Relaxed surfaces of BaPd2As2 (I4/mmm)

Miller indices refer to the conventional cell with roughly a = 4.5 Å, c = 10.3 Å. A slab's termination, or an adsorbate's site, needn't be the most stable one. Unless it was free, the lattice is the bulk crystal's, which may come from another functional.

A (103) slab (12 As, 6 Ba and 12 Pd atoms), relaxed in r2SCAN with the first 10 atoms held:
30
Lattice="4.5004 0 0 -2.2502 8.5536 0 0 0 31.0009" pbc="T T F"
Pd 0 3.063 13.428
As 0 0.513 13.815
Ba 0 6.452 14.119
As 2.25 3.837 14.422
Pd 2.25 1.287 14.81
Pd 2.25 8.065 16.191
As 2.25 5.515 16.579
Ba 0 2.9 16.882
As 2.25 0.286 17.186
Pd 0 6.289 17.573
Pd 2.25 1.443 8.345
Ba 2.25 4.997 8.437
As 0 7.502 8.455
As 0 2.421 8.688
Pd 2.25 8.424 9.015
Pd 0 6.361 10.736
As 0 3.893 10.942
Ba 2.25 1.321 11.372
As 2.25 7.301 11.449
Pd 2.25 4.758 11.906
Pd 2.25 4.594 19.095
As 2.25 2.051 19.552
Ba 2.25 8.032 19.628
As 0 5.46 20.058
Pd 0 2.991 20.265
Pd 2.25 0.929 21.986
As 0 6.931 22.313
As 0 1.851 22.546
Ba 2.25 4.356 22.564
Pd 2.25 7.909 22.656

A (112) slab (12 As, 6 Ba and 12 Pd atoms), relaxed in r2SCAN with the first 10 atoms held:
30
Lattice="6.1417 0 0 0 6.3645 0 0 0 30.8244" pbc="T T F"
As 0.027 0 13.344
Pd 4.266 1.591 14.051
Ba 1.195 3.182 14.051
Pd 4.266 4.773 14.051
As 2.364 0 14.759
As 4.52 3.182 16.065
Ba 5.688 0 16.773
Pd 2.617 1.591 16.773
Pd 2.617 4.773 16.773
As 0.715 3.182 17.481
As 3.348 0 7.959
Ba 4.53 3.182 8.384
Pd 1.447 1.351 8.923
Pd 1.447 5.013 8.923
As 5.5 0 9.392
As 1.662 3.182 10.506
Pd 5.842 1.715 11.234
Pd 5.842 4.65 11.234
Ba 2.826 0 11.436
As 3.979 3.182 12.021
As 2.904 0 18.803
Ba 4.057 3.182 19.389
Pd 1.042 1.468 19.59
Pd 1.042 4.897 19.59
As 5.221 0 20.318
As 1.384 3.182 21.432
Pd 5.436 1.831 21.901
Pd 5.436 4.534 21.901
Ba 2.353 0 22.44
As 3.536 3.182 22.865

A (102) slab (12 As, 6 Ba and 12 Pd atoms), relaxed in r2SCAN with the first 12 atoms held:
30
Lattice="4.5004 0 0 0 13.8344 0 0 0 25.9843" pbc="T T F"
As 2.25 5.477 11.249
As 0 2.099 11.318
Pd 2.25 3.056 12.138
Pd 2.25 9.973 12.138
Ba 2.25 13.432 12.138
As 2.25 7.552 13.026
As 0 10.93 12.958
Pd 0 1.592 13.847
Ba 0 5.05 13.847
Pd 0 8.509 13.847
As 2.25 2.549 14.667
As 0 13.005 14.735
As 0 5.138 7.942
Ba 2.25 2.583 8.521
Pd 2.25 5.67 8.837
Pd 2.25 12.979 9.171
As 0 0.184 9.418
As 2.25 10.563 9.73
Ba 0 8.046 10.069
Pd 0 11.569 10.129
Pd 0 4.597 10.388
Pd 2.25 0.05 15.596
Pd 2.25 6.913 15.855
Ba 2.25 10.436 15.915
As 0 7.919 16.255
As 2.25 4.464 16.566
Pd 0 5.503 16.814
Pd 0 12.812 17.148
Ba 0 2.064 17.463
As 2.25 13.344 18.042

A (105) slab (24 As, 12 Ba and 24 Pd atoms), relaxed in r2SCAN with the first 22 atoms held:
60
Lattice="9.0008 0 0 -2.2502 12.4168 0 0 0 27.2234" pbc="T T F"
Ba 2.25 4.261 11.708
Ba 6.751 4.261 11.708
As 0 6.878 11.994
As 4.5 6.878 11.994
Pd 0 9.45 12.184
Pd 4.5 9.45 12.184
Pd 2.25 7.411 13.136
Pd 6.751 7.411 13.136
As 2.25 9.983 13.326
As 6.751 9.983 13.326
Ba 2.25 0.183 13.612
Ba 6.751 0.183 13.612
As 0 2.8 13.897
As 4.5 2.8 13.897
Pd 0 5.372 14.088
Pd 4.5 5.372 14.088
Pd 2.25 3.333 15.04
Pd 6.751 3.333 15.04
As 2.25 5.906 15.23
As 6.751 5.906 15.23
Ba 0 8.522 15.516
Ba 4.5 8.522 15.516
Ba -0.004 0.153 8.004
As 2.233 2.546 8.428
As 6.76 2.542 8.429
Pd 2.258 5.004 8.78
Pd 6.737 4.998 8.774
Pd 4.496 3.291 9.139
Pd -0.003 3.365 9.114
As 4.497 5.84 9.375
As 0 5.883 9.373
Ba 6.749 8.341 9.823
Ba 2.25 8.407 9.756
As -0.036 10.888 10.099
As 4.535 10.892 10.1
Pd 2.33 0.94 10.35
Pd 6.677 0.942 10.357
Pd 2.249 11.526 11.116
As 0.004 1.679 11.193
Pd 6.751 11.541 11.173
As 4.501 1.71 11.376
As 2.25 11.073 15.847
As 6.746 11.105 16.031
Pd -0.001 1.243 16.05
Pd 4.501 1.258 16.108
Pd 0.074 11.842 16.866
Pd 4.421 11.844 16.874
As 2.215 1.892 17.124
As 6.786 1.896 17.125
Ba 0.001 4.443 17.4
Ba 4.501 4.377 17.467
As 2.254 6.943 17.848
As 6.751 6.9 17.851
Pd 6.753 9.419 18.109
Pd 2.255 9.493 18.084
Pd 0.013 7.786 18.449
Pd 4.493 7.78 18.444
As -0.009 10.242 18.795
As 4.518 10.238 18.795
Ba 0.004 0.213 19.219
